Relaxed structures: Fm-3m Al(110) on Fm-3m Na2Se(110)

3 cells of Al(110) on 1 of Na2Se(110), with [1-1-2] along [1-10]; the film is strained by −2.2% and −2.2% in the plane and +2.5% along its normal. The learned potential PET-MAD placed the film on the substrate, for up to three pairs of terminations. DFT then relaxed up to 6 Å on each side of the interface, with the rest of the substrate held and the rest of the film rigid, and the same atoms of each slab alone.

The interface (27 Al, 16 Na and 8 Se atoms), relaxed in r2SCAN+rVV10:
51
Lattice="4.7628 0 0 0 6.7356 0 0 0 44.8" pbc="T T F"
Na 0.004 1.824 7.028
Se 2.386 3.365 7.035
Na 0.005 4.904 7.035
Se 4.762 0.001 9.275
Na 2.381 1.697 9.363
Na 2.379 5.037 9.36
Na 0 1.684 11.725
Se 2.381 3.368 11.725
Na 0 5.052 11.725
Se 0 0 14.106
Na 2.381 1.684 14.106
Na 2.381 5.052 14.106
Na 0 1.684 16.488
Se 2.381 3.368 16.488
Na 0 5.052 16.488
Se 0 0 18.869
Na 2.381 1.684 18.869
Na 2.381 5.052 18.869
Na 0.013 1.718 21.223
Na 4.749 5.026 21.227
Se 2.382 3.371 21.257
Se 0.003 0.008 23.543
Na 2.444 1.672 23.654
Na 2.316 5.062 23.657
Al 0.011 0.051 26.1
Al 1.557 2.362 26.446
Al 3.23 4.488 26.461
Al 2.392 0.058 27.62
Al 3.99 2.235 27.743
Al 0.797 4.611 27.747
Al 0.011 0.057 29.204
Al 1.604 2.29 29.214
Al 3.182 4.559 29.219
Al 2.393 0.058 30.637
Al 3.983 2.307 30.641
Al 0.803 4.542 30.642
Al 0.011 0.057 32.11
Al 1.599 2.302 32.11
Al 3.187 4.547 32.11
Al 2.392 0.057 33.57
Al 3.98 2.302 33.57
Al 0.804 4.547 33.57
Al 0.012 0.055 34.981
Al 1.6 2.3 34.981
Al 3.187 4.545 34.981
Al 2.391 0.051 36.455
Al 3.979 2.296 36.455
Al 0.803 4.542 36.455
Al 0.008 0.051 37.836
Al 1.596 2.296 37.836
Al 3.183 4.542 37.836

The slab of Fm-3m Na2Se(110) alone (16 Na and 8 Se atoms), relaxed in r2SCAN+rVV10:
24
Lattice="4.7628 0 0 0 6.7356 0 0 0 30.24" pbc="T T F"
Na 0.004 1.824 6.856
Se 2.386 3.365 6.863
Na 0.005 4.904 6.863
Se 4.762 0.001 9.103
Na 2.381 1.697 9.192
Na 2.379 5.037 9.188
Na 0 1.684 11.554
Se 2.381 3.368 11.554
Na 0 5.052 11.554
Se 0 0 13.935
Na 2.381 1.684 13.935
Na 2.381 5.052 13.935
Na 0 1.684 16.316
Se 2.381 3.368 16.316
Na 0 5.052 16.316
Se 0 0 18.698
Na 2.381 1.684 18.698
Na 2.381 5.052 18.698
Na 4.762 1.676 21.077
Se 2.381 3.368 21.13
Na 4.762 5.061 21.078
Se 4.762 0.001 23.408
Na 2.381 1.542 23.401
Na 2.38 5.193 23.401

The strained slab of Fm-3m Al(110) alone (27 Al atoms), relaxed in r2SCAN+rVV10:
27
Lattice="4.7628 0 0 0 6.7356 0 0 0 25.6" pbc="T T F"
Al 0.011 0.058 7.078
Al 1.597 2.303 7.077
Al 3.186 4.548 7.077
Al 2.393 0.058 8.458
Al 3.981 2.301 8.459
Al 0.805 4.548 8.458
Al 0.013 0.061 9.931
Al 1.6 2.307 9.931
Al 3.188 4.553 9.931
Al 2.394 0.063 11.345
Al 3.982 2.308 11.346
Al 0.807 4.553 11.345
Al 0.013 0.063 12.797
Al 1.601 2.308 12.797
Al 3.189 4.554 12.797
Al 2.394 0.063 14.258
Al 3.982 2.308 14.258
Al 0.806 4.553 14.258
Al 0.014 0.061 15.669
Al 1.602 2.306 15.669
Al 3.189 4.552 15.669
Al 2.393 0.057 17.143
Al 3.981 2.303 17.143
Al 0.805 4.548 17.143
Al 0.01 0.057 18.523
Al 1.598 2.303 18.523
Al 3.185 4.548 18.523
